Relaxed point defects in DyLuS2Cs2Se2 (Pm)

Each is one defect in a periodic cell, named by the atoms that it adds and removes. Nearby atoms may have rearranged, and its site needn't be the most stable one. Unless it was free, the lattice is the bulk crystal's, which may come from another functional.

One interstitial Lu atom (Cs12Dy6Lu7S12Se12, charge +2, atomic moments summing to 0.4 μB), loosely relaxed in r2SCAN+rVV10:
49
Lattice="7.0752 -8.1713 0.0001 2.3577 8.1713 -8.1622 4.7174 8.1713 8.1623" pbc="T T T"
S 6.943 4.039 -6.771
S 3.495 6.089 -6.826
Cs 7.648 6.147 -4.379
Cs 8.234 2.045 -4.205
Cs 4.577 4.003 -4.178
Cs 4.507 8.069 -4.177
Cs 8.228 -2.027 -4.137
Lu 10.583 6.131 -3.212
Se 12.848 6.109 -1.784
Se 9.52 4.17 -1.742
Se 9.52 8.043 -1.7
Se 2.371 -0.01 -1.638
Se 5.889 2.01 -1.574
Se 5.772 6.121 -1.559
Se 5.904 10.134 -1.618
Se 2.324 4.176 -1.463
Se 5.933 -2.014 -1.429
Se 9.404 -0.04 -1.448
Lu 3.511 2.053 -0.06
Dy 7.052 4.107 -0.053
Lu 3.492 -2.03 -0.041
Lu 10.676 1.994 -0.036
Dy 7.075 8.126 -0.034
Lu 10.64 10.231 -0.04
Dy 7.111 12.173 -0.042
Dy 7.036 0.066 0.135
Lu 3.543 6.122 0.111
Dy 7.062 -4.074 0.158
Lu 10.634 6.106 0.201
S 8.342 2.168 1.338
S 8.309 10.163 1.325
S 4.575 0.058 1.395
S 1.174 1.955 1.382
S 4.762 4.059 1.363
S 11.791 4.057 1.373
S 8.295 6.119 1.383
S 4.767 8.2 1.391
S 11.774 8.162 1.362
S 8.312 -2.052 2.029
Cs 9.737 0.554 3.812
Cs 2.695 3.55 3.764
Cs 6.037 1.941 3.922
Cs 5.908 6.109 3.906
Cs 9.487 4.258 4.022
Cs 9.477 8.162 3.975
Cs 6.018 10.296 3.984
Se 7.105 4.063 6.533
Se 10.64 2.141 6.631
Dy 4.727 8.184 8.114

S in place of one Cs atom (Cs11Dy6Lu6S13Se12, charge +1), loosely relaxed in r2SCAN+rVV10:
48
Lattice="7.0752 -8.1713 0.0001 2.3577 8.1713 -8.1622 4.7174 8.1713 8.1623" pbc="T T T"
S 7.05 4.072 -6.845
S 3.606 6.176 -6.795
Cs 8.379 -1.981 -4.268
Cs 8.31 2.024 -4.273
Cs 4.765 4.245 -4.236
Cs 8.161 6.142 -4.22
S 4.225 8.981 -2.933
Se 5.913 -2.003 -1.667
Se 5.792 9.968 -1.665
Se 9.694 -0.065 -1.633
Se 2.4 -0.015 -1.637
Se 5.907 2.042 -1.638
Se 9.506 4.023 -1.557
Se 2.437 4.086 -1.613
Se 12.949 6.089 -1.621
Se 9.444 8.129 -1.59
Se 5.909 6.091 -1.538
Dy 7.098 -4.086 -0.068
Lu 3.547 -2.057 -0.067
Dy 0.019 0.044 -0.047
Dy 6.905 0.016 0.035
Lu 3.513 2.015 -0.041
Dy 7.107 4.038 -0.015
Lu 10.642 6.129 -0.03
Lu 10.601 10.198 -0.05
Lu 10.592 2.109 0.144
Lu 3.648 5.987 0.066
Dy 7.144 8.015 0.089
Dy 7.16 12.417 0.054
S 8.316 -1.98 1.287
S 1.209 2.055 1.338
S 11.768 8.169 1.349
S 8.212 10.23 1.316
S 4.649 -0.033 1.377
S 8.283 1.982 1.419
S 4.726 4.006 1.423
S 11.811 4.081 1.394
S 8.34 6.055 1.448
S 4.692 8.161 1.393
Cs 5.809 1.926 3.922
Cs 2.319 4.022 3.892
Cs 9.458 8.257 3.908
Cs 9.423 -0.07 3.952
Cs 9.454 4.079 3.97
Cs 5.901 6.105 3.958
Cs 5.937 10.222 3.957
Se 10.573 2.036 6.516
Se 7.057 4.047 6.526

S in place of one Cs atom (Cs11Dy6Lu6S13Se12, charge -1), relaxed in r2SCAN+rVV10:
48
Lattice="7.0752 -8.1713 0.0001 2.3577 8.1713 -8.1622 4.7174 8.1713 8.1623" pbc="T T T"
S 3.603 6.157 -6.864
S 7.078 4.112 -6.836
Cs 8.213 2.082 -4.26
Cs 8.282 -1.998 -4.243
Cs 4.745 4.521 -4.201
Cs 8.181 6.163 -4.197
Cs 4.657 11.847 -4.177
S 3.634 8.238 -3.603
Se 5.895 -2.04 -1.665
Se 2.42 0.001 -1.659
Se 9.7 0.01 -1.609
Se 5.888 2.094 -1.616
Se 2.459 4.121 -1.594
Se 9.485 4.08 -1.559
Se 12.936 6.084 -1.637
Se 9.47 8.166 -1.562
Se 5.945 6.158 -1.455
Se 5.922 10.184 -1.464
Dy 7.118 -4.087 -0.057
Lu 3.534 -2.05 -0.071
Dy 7.011 -0.003 -0.052
Lu 3.524 2.028 -0.032
Dy 7.127 4.081 0.033
Lu 10.639 6.136 -0.013
Lu 10.643 10.223 -0.029
Dy 7.134 12.271 -0.007
Lu 10.709 2.115 0.073
Lu 3.636 6.058 0.078
Dy 7.127 8.187 0.092
S 4.712 -0.024 1.323
S 1.204 2.044 1.295
S 11.79 8.18 1.34
S 8.306 -2.016 1.353
S 8.315 1.963 1.385
S 4.714 4.028 1.445
S 11.813 4.129 1.424
S 8.347 6.114 1.479
S 4.71 8.181 1.48
S 8.372 10.278 1.466
Cs 9.451 4.041 3.936
Cs 9.507 8.244 3.93
Cs 9.401 -0.082 3.954
Cs 5.721 1.884 3.978
Cs 5.894 6.083 3.969
Cs 5.98 10.285 3.971
Se 10.604 2.039 6.511
Se 7.125 4.047 6.517
Dy 4.751 8.166 8.117

S in place of one Cs atom (Cs11Dy6Lu6S13Se12, charge -3), loosely relaxed in r2SCAN+rVV10:
48
Lattice="7.0752 -8.1713 0.0001 2.3577 8.1713 -8.1622 4.7174 8.1713 8.1623" pbc="T T T"
Dy 9.424 0.018 -8.106
S 7.001 4.096 -6.746
S 3.53 6.166 -6.651
Cs 8.294 2.1 -4.157
Cs 8.218 6.182 -4.2
Cs 5.04 8.359 -4.18
Cs 8.163 -1.997 -4.133
Cs 4.758 4.144 -4.145
Se 2.235 -0.017 -1.703
Se 9.567 4.191 -1.685
Se 9.459 0.029 -1.586
Se 2.316 4.109 -1.648
Se 5.887 6.194 -1.596
Se 6.036 10.266 -1.551
Se 5.83 -2.025 -1.516
Se 5.887 2 -1.531
Se 12.955 6.127 -1.503
Se 9.489 8.178 -1.455
Lu 3.458 -2.084 -0.081
Lu 3.48 2.056 -0.086
Lu 10.727 2.056 -0.134
Dy 7.104 4.108 -0.066
Lu 3.508 6.175 -0.051
Dy 7.034 -4.018 0.011
Lu 10.609 6.144 0.045
Dy 7.12 8.183 0.037
Lu 10.574 10.205 0.063
Dy 7.047 12.281 0.127
Dy 6.945 0.202 0.667
S 8.566 2.3 1.15
S 4.3 -0.045 1.197
S 4.666 4.113 1.249
S 1.182 2.085 1.413
S 4.703 8.165 1.387
S 8.34 -2.103 1.454
S 11.731 4.109 1.477
S 8.274 6.117 1.471
S 11.766 8.198 1.483
S 8.269 10.215 1.558
S 6.564 0.982 3.183
Cs 2.602 3.986 3.937
Cs 5.833 5.906 3.937
Cs 9.462 -0.052 3.996
Cs 8.99 3.717 3.986
Cs 9.439 8.099 4.041
Cs 5.737 10.226 3.96
Se 10.545 2.05 6.648
Se 6.99 4.021 6.676

S in place of one Cs atom (Cs11Dy6Lu6S13Se12, charge -2, atomic moments summing to 0.6 μB), relaxed in r2SCAN+rVV10:
48
Lattice="7.0752 -8.1713 0.0001 2.3577 8.1713 -8.1622 4.7174 8.1713 8.1623" pbc="T T T"
Dy 9.417 -0.002 -8.115
S 7.02 4.102 -6.716
S 3.52 6.131 -6.681
Cs 8.26 2.11 -4.153
Cs 4.75 4.127 -4.15
Cs 8.263 6.365 -4.197
Cs 4.85 8.283 -4.162
Cs 8.189 -2.023 -4.143
Se 2.278 -0.036 -1.649
Se 2.33 4.077 -1.613
Se 9.493 4.153 -1.63
Se 5.893 6.152 -1.579
Se 5.994 10.223 -1.577
Se 5.848 -2.015 -1.513
Se 9.403 0.027 -1.546
Se 5.871 2.022 -1.516
Se 12.936 6.126 -1.532
Se 9.484 8.175 -1.468
Lu 3.463 -2.107 -0.055
Lu 10.724 2.043 -0.1
Dy 7.041 -4.043 0.027
Lu 3.48 2.026 -0.022
Dy 7.07 4.094 0.018
Lu 10.605 6.121 0.044
Lu 3.503 6.151 -0.033
Dy 7.106 8.174 0.043
Lu 10.589 10.209 0.066
Dy 7.061 12.258 0.076
Dy 6.974 0.134 0.389
S 4.366 -0.105 1.288
S 8.564 2.234 1.3
S 4.627 4.115 1.288
S 1.174 2.059 1.431
S 4.691 8.151 1.395
S 8.312 -2.083 1.452
S 11.756 4.088 1.454
S 8.271 6.12 1.478
S 11.758 8.176 1.473
S 8.269 10.211 1.528
S 6.632 1.29 2.811
Cs 9.429 0.018 3.988
Cs 9.216 3.935 4.028
Cs 2.529 4 3.96
Cs 5.839 5.887 3.962
Cs 9.437 8.137 4.037
Cs 5.786 10.186 3.971
Se 10.558 2.042 6.644
Se 7.027 4.002 6.643

S in place of one Dy atom (Cs12Dy5Lu6S13Se12, charge +1), relaxed in r2SCAN+rVV10:
48
Lattice="7.0752 -8.1713 0.0001 2.3577 8.1713 -8.1622 4.7174 8.1713 8.1623" pbc="T T T"
S 7.082 4.02 -6.766
S 3.645 6.012 -6.739
Cs 4.679 8.182 -4.276
Cs 8.31 -1.992 -4.243
Cs 8.291 2.012 -4.228
Cs 4.76 4.07 -4.184
Cs 8.233 6.135 -4.213
Se 5.842 -2.118 -1.597
Se 9.466 0.018 -1.586
Se 5.805 2.018 -1.604
Se 2.384 4.09 -1.592
Se 9.513 4.154 -1.586
Se 5.869 6.15 -1.62
Se 9.481 8.159 -1.571
Se 5.891 10.286 -1.617
Se 2.078 -0.013 -1.47
Se 13.097 6.383 -1.447
Dy 7.073 4.077 -0.054
Dy 7.051 -0.001 -0.047
Lu 10.622 2.07 -0.038
Lu 3.547 6.164 -0.036
Dy 7.042 8.18 -0.04
Dy 7.176 -4.071 0.092
Lu 3.546 -2.163 0.076
Lu 3.52 2.127 0.093
Lu 10.541 6.178 0.121
Lu 10.574 10.115 0.112
Dy 7.164 12.231 0.079
S 4.669 -0.02 1.347
S 8.298 -1.998 1.413
S 8.276 2.05 1.37
S 4.715 4.125 1.397
S 11.779 4.105 1.38
S 8.222 6.112 1.429
S 4.688 8.191 1.395
S 1.3 2.18 1.481
S 11.609 8.151 1.527
S 8.259 10.176 1.452
Cs 9.412 0.027 3.898
Cs 5.881 1.996 3.938
Cs 9.48 4.023 3.928
Cs 5.89 6.082 3.923
Cs 5.886 10.269 3.917
Cs 2.411 4.184 3.97
Cs 9.294 8.139 4.018
Se 7.168 4.003 6.58
Se 10.744 1.766 6.719
S 4.718 8.144 7.758

S in place of one Dy atom (Cs12Dy5Lu6S13Se12, charge -1), loosely relaxed in r2SCAN+rVV10:
48
Lattice="7.0752 -8.1713 0.0001 2.3577 8.1713 -8.1622 4.7174 8.1713 8.1623" pbc="T T T"
S 7.088 4.026 -6.714
S 3.692 5.918 -6.617
Cs 8.289 -2 -4.257
Cs 8.304 1.955 -4.265
Cs 4.659 8.167 -4.276
Cs 8.261 6.108 -4.182
Cs 4.791 3.965 -4.146
Se 9.464 0.004 -1.563
Se 5.868 2.016 -1.55
Se 2.401 4.095 -1.57
Se 9.476 4.102 -1.571
Se 5.857 6.131 -1.606
Se 12.9 6.079 -1.559
Se 9.456 8.166 -1.572
Se 5.865 10.242 -1.577
Se 5.868 -2.075 -1.541
Se 2.466 -0.015 -1.514
Dy 7.067 -0.012 0.013
Lu 10.607 2.061 0
Dy 7.079 4.078 -0.01
Lu 3.541 6.148 0
Dy 7.046 8.178 -0.017
Dy 7.152 -4.109 0.097
Lu 3.52 -2.126 0.12
Lu 3.517 2.092 0.107
Lu 10.568 6.182 0.105
Lu 10.598 10.129 0.104
Dy 7.147 12.274 0.11
S 8.306 -2.001 1.446
S 4.706 -0.01 1.446
S 8.281 2.054 1.436
S 4.731 4.139 1.427
S 11.746 4.077 1.431
S 8.211 6.122 1.427
S 4.683 8.182 1.412
S 8.237 10.165 1.449
S 1.331 2.21 1.507
S 11.579 8.152 1.496
Cs 9.403 4.163 3.941
Cs 9.458 0.033 3.976
Cs 5.888 2.052 3.987
Cs 2.385 4.134 3.976
Cs 5.887 6.173 4.018
Cs 9.389 8.146 3.996
Cs 5.893 10.205 4.012
Se 10.51 2.16 6.548
Se 7.118 4.052 6.621
S 4.697 8.188 6.76

S in place of one Dy atom (Cs12Dy5Lu6S13Se12, charge -3), loosely relaxed in r2SCAN+rVV10:
48
Lattice="7.0752 -8.1713 0.0001 2.3577 8.1713 -8.1622 4.7174 8.1713 8.1623" pbc="T T T"
S 2.451 6.954 -6.898
S 7.092 4.076 -6.814
S 4.125 5.762 -6.464
Cs 8.354 1.798 -4.484
Cs 8.248 6.089 -4.257
Cs 4.665 8.217 -4.309
Cs 8.187 -2.151 -4.157
Cs 4.921 3.795 -4.087
Se 12.751 6.083 -1.752
Se 9.381 4.053 -1.653
Se 9.362 8.222 -1.68
Se 5.975 -2.002 -1.597
Se 2.463 0.02 -1.586
Se 9.48 0.016 -1.611
Se 5.97 2.016 -1.557
Se 2.463 4.105 -1.637
Se 5.852 6.172 -1.644
Se 5.841 10.296 -1.592
Dy 7.114 -4.201 -0.057
Lu 3.648 -1.964 -0.136
Lu 10.597 6.206 -0.083
Lu 10.606 10.235 -0.077
Dy 7.142 0.013 0.02
Lu 3.519 2.016 -0.028
Lu 10.606 2.104 -0.046
Dy 7.072 4.131 -0.025
Lu 3.547 6.147 -0.016
Dy 7.046 8.285 -0.025
Dy 7.021 12.602 0.061
S 8.318 -2.016 1.402
S 4.759 0.03 1.409
S 8.288 2.094 1.431
S 1.376 2.243 1.424
S 11.658 4.104 1.392
S 4.721 4.152 1.381
S 8.195 6.183 1.362
S 4.654 8.213 1.376
S 11.434 8.208 1.374
S 8.198 10.303 1.369
Cs 9.403 -4.087 3.93
Cs 9.34 4.25 3.931
Cs 9.396 8.183 3.937
Cs 9.431 0.073 3.987
Cs 5.836 2.141 3.955
Cs 5.812 6.259 4.044
Cs 5.871 10.197 4.011
Se 10.488 2.191 6.455
Se 7.026 4.193 6.561

S in place of one Dy atom (Cs12Dy5Lu6S13Se12, charge -5), relaxed in r2SCAN+rVV10:
48
Lattice="7.0752 -8.1713 0.0001 2.3577 8.1713 -8.1622 4.7174 8.1713 8.1623" pbc="T T T"
S 7.035 4.108 -6.987
S 3.748 5.885 -6.815
S 9.02 0.008 -4.669
Cs 5.172 0.036 -4.275
Cs 8.004 2.612 -4.272
Cs 4.688 4.05 -4.29
Cs 8.191 6.182 -4.329
Cs 4.866 8.1 -4.349
Cs 8.088 -2.64 -4.231
Cs 11.673 3.901 -4.229
Se 2.615 0.019 -1.784
Se 12.878 6.018 -1.778
Se 9.35 8.166 -1.786
Se 5.964 -2.036 -1.592
Se 2.508 4.094 -1.608
Se 9.41 4.082 -1.581
Se 5.87 6.102 -1.602
Se 5.842 10.164 -1.62
Se 9.516 -0.031 -1.453
Se 5.941 2.084 -1.546
Lu 10.661 10.184 -0.193
Dy 7.118 -4.238 -0.091
Lu 3.481 -2.021 -0.144
Lu 3.501 1.985 -0.066
Lu 10.672 6.193 -0.146
Dy 7.09 12.365 -0.091
Dy 7.145 -0.03 -0.034
Lu 10.597 2.021 -0.043
Dy 7.077 4.112 0.023
Lu 3.542 6.137 0.021
Dy 7.096 8.2 -0.047
S 11.514 8.208 1.098
S 4.747 -0.02 1.313
S 1.375 2.194 1.326
S 11.719 4.045 1.267
S 8.27 10.221 1.31
S 8.288 -2.077 1.441
S 4.727 4.131 1.435
S 8.277 6.178 1.366
S 4.731 8.183 1.407
S 8.286 2.069 1.47
Cs 5.775 2.056 3.874
Cs 9.385 4.258 3.885
Cs 9.484 -0.006 3.962
Cs 5.898 6.231 3.983
Cs 5.984 10.103 3.961
Se 10.552 2.17 6.326
Se 7.047 4.083 6.394

S in place of one Dy atom (Cs12Dy5Lu6S13Se12, charge -2, atomic moments summing to 0.6 μB), loosely relaxed in r2SCAN+rVV10:
48
Lattice="7.0752 -8.1713 0.0001 2.3577 8.1713 -8.1622 4.7174 8.1713 8.1623" pbc="T T T"
S 7.065 4.108 -6.81
S 3.995 5.83 -6.568
Cs 8.314 1.922 -4.403
Cs 8.263 -2.041 -4.264
Cs 8.261 6.096 -4.261
Cs 4.7 8.229 -4.297
Cs 4.85 3.884 -4.124
Se 6 -2.022 -1.632
Se 2.448 0.017 -1.561
Se 9.493 0.023 -1.629
Se 5.943 2.04 -1.58
Se 2.436 4.111 -1.632
Se 9.442 4.093 -1.635
Se 12.827 6.147 -1.61
Se 5.856 6.167 -1.649
Se 9.391 8.196 -1.642
Se 5.843 10.283 -1.603
Lu 3.675 -1.972 -0.166
Lu 10.621 10.234 -0.06
Dy 7.116 -4.202 -0.029
Dy 7.141 0.015 -0.014
Lu 3.505 2.021 -0.014
Lu 10.589 2.082 -0.032
Dy 7.071 4.118 -0.039
Lu 3.539 6.148 -0.026
Lu 10.545 6.195 0.022
Dy 7.042 8.243 -0.021
Dy 7.013 12.387 0.061
S 7.062 15.065 0.901
S 8.314 -1.998 1.395
S 4.76 0.009 1.382
S 8.284 2.084 1.414
S 11.664 4.068 1.421
S 4.732 4.153 1.37
S 8.183 6.163 1.392
S 4.655 8.203 1.378
S 11.434 8.204 1.436
S 8.2 10.253 1.392
S 1.386 2.264 1.508
Cs 5.864 2.108 3.937
Cs 2.413 4.21 3.935
Cs 9.436 0.087 3.977
Cs 9.361 4.202 3.957
Cs 5.852 6.244 4.023
Cs 9.371 8.183 3.973
Cs 5.863 10.193 4.046
Se 10.504 2.141 6.512
Se 7.022 4.16 6.566

S in place of one Lu atom (Cs12Dy6Lu5S13Se12, charge +1), loosely relaxed in r2SCAN+rVV10:
48
Lattice="7.0752 -8.1713 0.0001 2.3577 8.1713 -8.1622 4.7174 8.1713 8.1623" pbc="T T T"
Dy 9.348 0.044 -8.04
S 3.588 6.146 -6.779
S 7.011 4.035 -6.728
Cs 8.284 -2.085 -4.241
Cs 4.71 4.151 -4.247
Cs 8.312 6.095 -4.171
Cs 4.781 8.22 -4.247
Cs 8.109 2.011 -4.135
Se 5.929 -2.11 -1.609
Se 9.442 -0.068 -1.597
Se 9.409 4.059 -1.59
Se 5.87 6.127 -1.602
Se 12.989 6.187 -1.602
Se 9.459 8.195 -1.61
Se 5.876 10.236 -1.605
Se 2.516 0.236 -1.455
Se 5.605 2.026 -1.488
Se 2.525 3.83 -1.446
S 3.536 2.019 -0.432
Lu 10.605 6.122 -0.052
Lu 10.597 2.043 -0.048
Dy 7.085 8.212 -0.041
Lu 10.577 10.222 -0.047
Dy 7.078 12.284 -0.037
Dy 7.023 -4.167 0.115
Lu 3.635 -2.082 0.083
Dy 7.098 -0.126 0.084
Dy 7.068 4.169 0.1
Lu 3.645 6.176 0.099
S 8.337 -2.11 1.41
S 4.793 -0.177 1.437
S 8.273 2.023 1.362
S 11.748 4.1 1.357
S 8.314 6.174 1.41
S 4.707 8.231 1.405
S 11.694 8.157 1.408
S 8.288 10.236 1.409
S 4.806 4.297 1.495
S 8.069 -6.144 1.56
Cs 9.419 0.002 3.943
Cs 5.851 2.05 3.879
Cs 9.423 4.043 3.935
Cs 2.399 4.052 3.93
Cs 9.429 8.139 3.925
Cs 5.855 10.256 3.883
Cs 5.95 6.257 3.986
Se 10.612 2.035 6.575
Se 7.119 4.162 6.561

S in place of one Lu atom (Cs12Dy6Lu5S13Se12, charge -1), loosely relaxed in r2SCAN+rVV10:
48
Lattice="7.0752 -8.1713 0.0001 2.3577 8.1713 -8.1622 4.7174 8.1713 8.1623" pbc="T T T"
Dy 9.416 0.045 -8.063
S 7.023 4.005 -6.739
S 3.55 6.111 -6.711
Cs 8.201 -1.919 -4.225
Cs 8.188 2.03 -4.167
Cs 4.723 4.079 -4.159
Cs 4.735 8.202 -4.24
Cs 8.331 5.989 -4.133
Se 2.409 -0.109 -1.555
Se 2.3 4.336 -1.645
Se 5.893 6.145 -1.588
Se 12.961 6.145 -1.585
Se 9.45 8.174 -1.6
Se 5.863 10.226 -1.571
Se 5.87 -2.069 -1.546
Se 9.441 0.018 -1.524
Se 5.922 1.992 -1.547
Se 9.436 4.063 -1.527
S 3.536 2.011 -1.401
Lu 10.595 2.046 0.023
Lu 10.614 6.123 -0.011
Dy 7.076 8.2 -0.002
Lu 10.597 10.215 -0.032
Dy 7.075 12.277 0.001
Dy 7.112 -4.158 0.079
Lu 3.62 -2.087 0.133
Dy 7.053 -0.096 0.14
Dy 7.029 4.145 0.121
Lu 3.603 6.146 0.076
S 11.761 4.109 1.422
S 8.319 6.173 1.435
S 4.71 8.245 1.435
S 11.709 8.168 1.383
S 8.292 10.224 1.419
S 8.059 -6.155 1.543
S 8.339 -2.086 1.475
S 8.277 2.048 1.458
S 4.801 4.322 1.512
S 4.816 -0.276 1.561
Cs 5.81 2.04 3.879
Cs 2.406 4.003 3.909
Cs 9.448 -0.007 3.975
Cs 9.434 4.093 3.988
Cs 5.911 6.199 3.98
Cs 9.432 8.199 3.975
Cs 5.939 10.277 3.993
Se 10.614 2.03 6.571
Se 7.099 4.1 6.587

S in place of one Lu atom (Cs12Dy6Lu5S13Se12, charge -3), loosely relaxed in r2SCAN+rVV10:
48
Lattice="7.0752 -8.1713 0.0001 2.3577 8.1713 -8.1622 4.7174 8.1713 8.1623" pbc="T T T"
S 7.035 4.034 -6.841
S 3.609 6.136 -6.759
S 9.907 2.043 -6.163
Cs 8.253 -1.804 -4.296
Cs 4.809 8.216 -4.299
Cs 4.767 4.092 -4.183
Cs 8.424 5.887 -4.249
Cs 7.878 2.05 -3.937
Se 2.365 4.39 -1.83
Se 2.406 -0.251 -1.733
Se 5.979 6.163 -1.673
Se 9.491 8.155 -1.665
Se 5.948 -2.072 -1.613
Se 9.525 0.082 -1.58
Se 9.539 4.069 -1.572
Se 12.99 6.131 -1.608
Se 5.928 10.232 -1.611
Se 5.783 2.035 -1.435
Lu 3.603 6.099 -0.085
Dy 7.26 -4.159 -0.027
Lu 3.627 -2.032 -0.037
Dy 7.037 0.013 0.008
Dy 0.193 0.087 -0.029
Lu 10.668 2.049 -0.003
Dy 7.034 4.054 -0.002
Lu 10.66 6.14 -0.037
Dy 7.132 8.169 -0.026
Lu 10.654 10.215 -0.046
Dy 7.137 12.279 -0.034
S 2.038 2.062 0.631
S 11.743 8.167 1.31
S 8.403 -2.085 1.388
S 8.348 2.053 1.444
S 11.833 4.112 1.403
S 4.85 4.36 1.44
S 8.358 6.164 1.393
S 4.767 8.236 1.376
S 8.326 10.217 1.396
S 4.891 -0.345 1.55
Cs 5.858 2.01 3.806
Cs 2.495 3.999 3.841
Cs 9.521 -0.033 3.915
Cs 9.491 4.125 3.947
Cs 5.922 6.118 3.925
Cs 9.46 8.215 4.014
Cs 6.015 10.239 4.038
Se 10.638 2.032 6.53
Se 7.124 4.016 6.518

S in place of one Lu atom (Cs12Dy6Lu5S13Se12, charge -2, atomic moments summing to 0.6 μB), loosely relaxed in r2SCAN+rVV10:
48
Lattice="7.0752 -8.1713 0.0001 2.3577 8.1713 -8.1622 4.7174 8.1713 8.1623" pbc="T T T"
S 7.064 4.014 -6.817
S 3.596 6.138 -6.751
S 10.109 2.007 -6.268
Cs 8.252 -1.861 -4.282
Cs 4.789 4.086 -4.177
Cs 8.405 5.942 -4.218
Cs 4.835 8.167 -4.236
Cs 8.014 2.052 -3.994
Se 2.38 4.364 -1.787
Se 2.403 -0.179 -1.656
Se 5.909 -2.079 -1.622
Se 9.52 0.046 -1.57
Se 9.522 4.076 -1.56
Se 12.991 6.135 -1.617
Se 5.962 6.152 -1.635
Se 9.485 8.166 -1.646
Se 5.929 10.228 -1.604
Se 5.833 2.028 -1.49
Dy 7.211 -4.139 -0.062
Lu 3.644 -2.062 0.048
Dy 0.075 0.045 -0.035
Dy 7.033 0.005 0.004
Lu 10.66 2.047 -0.009
Dy 7.025 4.049 0.005
Lu 3.609 6.123 -0.018
Lu 10.65 6.136 -0.031
Dy 7.13 8.17 -0.02
Lu 10.633 10.215 -0.043
Dy 7.124 12.277 -0.02
S 2.054 2.033 0.317
S 11.75 8.173 1.335
S 8.373 -2.104 1.388
S 8.339 2.036 1.424
S 11.817 4.112 1.403
S 8.362 6.163 1.395
S 4.755 8.24 1.391
S 8.32 10.225 1.404
S 4.867 -0.319 1.544
S 4.847 4.366 1.493
Cs 5.859 2.02 3.818
Cs 9.48 -0.049 3.903
Cs 2.491 4.035 3.896
Cs 9.462 4.104 3.928
Cs 5.979 6.194 3.923
Cs 9.476 8.221 3.992
Cs 5.983 10.268 3.997
Se 10.594 2.027 6.516
Se 7.124 4.071 6.545

Se in place of one Cs atom (Cs11Dy6Lu6S12Se13, charge +1), relaxed in r2SCAN+rVV10:
48
Lattice="7.0752 -8.1713 0.0001 2.3577 8.1713 -8.1622 4.7174 8.1713 8.1623" pbc="T T T"
S 6.943 4.096 -6.905
S 3.61 6.11 -6.768
Cs 4.798 8.204 -4.277
Cs 8.272 -2.057 -4.189
Cs 8.257 2.134 -4.245
Cs 4.757 4.09 -4.213
Cs 8.28 6.308 -4.219
Se 6.119 10.126 -1.693
Se 5.816 -2.077 -1.635
Se 2.39 -0.025 -1.609
Se 9.494 0.047 -1.648
Se 5.866 2.029 -1.636
Se 2.361 4.084 -1.639
Se 9.483 4.07 -1.608
Se 5.902 6.13 -1.617
Se 12.99 6.055 -1.577
Se 9.509 8.099 -1.51
Dy 7.072 -0.016 -0.056
Lu 3.539 6.127 -0.07
Dy 7.062 -4.103 -0.043
Lu 10.435 2.05 0.041
Lu 3.537 2.096 -0.037
Dy 7.032 4.056 -0.028
Lu 10.645 6.059 -0.007
Lu 3.605 -1.863 0.051
Dy 7.184 8.025 0.076
Lu 10.677 10.025 0.084
Dy 7.067 12.292 0.115
S 8.279 -2.054 1.343
S 4.667 4.115 1.331
S 4.7 8.231 1.273
S 4.71 0.06 1.363
S 1.198 2.038 1.372
S 8.241 2.013 1.4
S 11.775 4.001 1.388
S 8.324 6.034 1.444
S 11.821 8.082 1.442
S 8.292 10.181 1.41
Cs 9.346 0.006 3.945
Cs 9.388 3.977 3.919
Cs 2.387 4.076 3.886
Cs 5.855 6.123 3.891
Cs 9.441 8.146 3.957
Cs 5.883 10.153 3.956
Se 5.516 2.801 5.09
Se 7.096 3.835 6.542
Se 10.575 1.987 6.571
Dy 4.748 8.159 8.132

Se in place of one Cs atom (Cs11Dy6Lu6S12Se13, charge +3), relaxed in r2SCAN+rVV10:
48
Lattice="7.0752 -8.1713 0.0001 2.3577 8.1713 -8.1622 4.7174 8.1713 8.1623" pbc="T T T"
S 6.998 4.143 -6.831
S 3.609 6.12 -6.812
Cs 8.299 6.161 -4.289
Cs 4.748 8.199 -4.307
Cs 8.268 -1.981 -4.163
Cs 8.294 2.101 -4.224
Cs 4.732 4.101 -4.211
Se 8.225 10.166 -2.691
Se 6.024 10.235 -1.755
Se 5.881 2.042 -1.652
Se 2.372 4.09 -1.652
Se 9.383 8.349 -1.712
Se 5.784 -2.057 -1.617
Se 2.389 -0.083 -1.6
Se 9.521 0.072 -1.611
Se 9.555 4.059 -1.56
Se 12.9 6.088 -1.571
Se 5.928 6.185 -1.634
Dy 7.09 -4.081 -0.07
Dy 7.073 0.004 -0.059
Lu 3.548 2.1 -0.05
Dy 7.018 4.067 -0.059
Lu 3.525 6.106 -0.079
Lu 3.668 -1.787 0.133
Lu 10.387 1.994 0.119
Lu 10.717 5.9 0.131
Dy 7.007 8.056 0.129
Dy 7.064 12.343 0.131
Lu 10.746 10.21 0.151
S 8.286 -2.041 1.314
S 1.19 2.038 1.328
S 4.693 4.106 1.31
S 8.331 6.122 1.346
S 11.725 8.107 1.347
S 8.281 10.204 1.296
S 4.754 0.123 1.418
S 8.197 2.043 1.432
S 11.8 3.953 1.436
S 4.67 8.198 1.356
Cs 2.404 4.083 3.788
Cs 9.419 -0.027 3.874
Cs 9.4 4.052 3.915
Cs 5.846 6.029 3.869
Cs 9.421 8.189 3.948
Cs 5.92 10.144 4.01
Se 6.975 3.86 6.41
Se 10.513 2.024 6.548
Dy 4.731 8.195 8.099
